Relaxed structures: R-3m NaInSe2(10-14) on F-43m ZnSe(110)

2 cells of NaInSe2(10-14) on 3 of ZnSe(110), with [1-210] along [1-10]; the film is strained by +2.2% and +0.3% in the plane and −0.4% along its normal. The learned potential PET-MAD placed the film on the substrate, for up to three pairs of terminations. DFT then relaxed up to 6 Å on each side of the interface, with the rest of the substrate held and the rest of the film rigid, and the same atoms of each slab alone.

The strained slab of R-3m NaInSe2(10-14) alone (16 In, 16 Na and 32 Se atoms), relaxed in r2SCAN+rVV10:
64
Lattice="3.9914 0 0 0 16.9341 0 0 0 33.6" pbc="T T F"
Se 0.003 1.115 6.591
Se 0.004 9.582 6.59
Na 1.997 7.219 6.76
Na 2 15.686 6.76
Se 0 4.823 6.873
Se 0 13.29 6.873
In 1.998 2.863 7.066
In 1.999 11.33 7.066
Na 0.001 0.719 9.588
In 0.001 4.983 9.641
Na 0 9.186 9.588
In 0.001 13.45 9.641
Se 1.997 3.022 9.709
Se 1.996 6.896 9.717
Se 1.997 11.489 9.709
Se 1.996 15.363 9.717
Se 3.991 5 12.432
Se 3.991 13.468 12.432
Na 1.997 2.691 12.518
In 1.996 6.923 12.516
Na 1.997 11.158 12.518
In 1.996 15.39 12.516
Se 0.002 0.38 12.603
Se 0.002 8.847 12.603
Se 1.995 6.953 15.29
Se 1.995 15.42 15.29
In 0.001 0.407 15.373
Na 0.001 4.643 15.375
In 0.001 8.875 15.373
Na 0.001 13.11 15.375
Se 1.998 2.332 15.46
Se 1.998 10.799 15.46
Se 3.991 0.438 18.148
Se 3.991 8.905 18.148
In 1.996 2.36 18.231
Na 1.997 6.595 18.233
In 1.996 10.827 18.231
Na 1.997 15.062 18.233
Se 0.002 4.284 18.318
Se 0.002 12.751 18.318
Se 1.995 2.39 21.005
Se 1.995 10.857 21.005
Na 0.001 0.08 21.091
In 0.001 4.312 21.088
Na 0.001 8.547 21.091
In 0.001 12.779 21.088
Se 1.998 6.236 21.176
Se 1.998 14.703 21.176
Se 0.001 4.343 23.869
Se 0.002 8.212 23.891
Se 0.001 12.81 23.869
Se 0.002 16.679 23.891
Na 1.998 2.048 24.01
In 1.998 6.255 23.963
Na 1.998 10.515 24.01
In 1.998 14.722 23.963
In 0.005 8.389 26.535
In 0.005 16.856 26.535
Se 1.996 6.422 26.719
Se 1.996 14.889 26.719
Na 0.007 4.028 26.819
Na 0.007 12.495 26.819
Se 2.002 1.679 27.007
Se 2.002 10.146 27.007
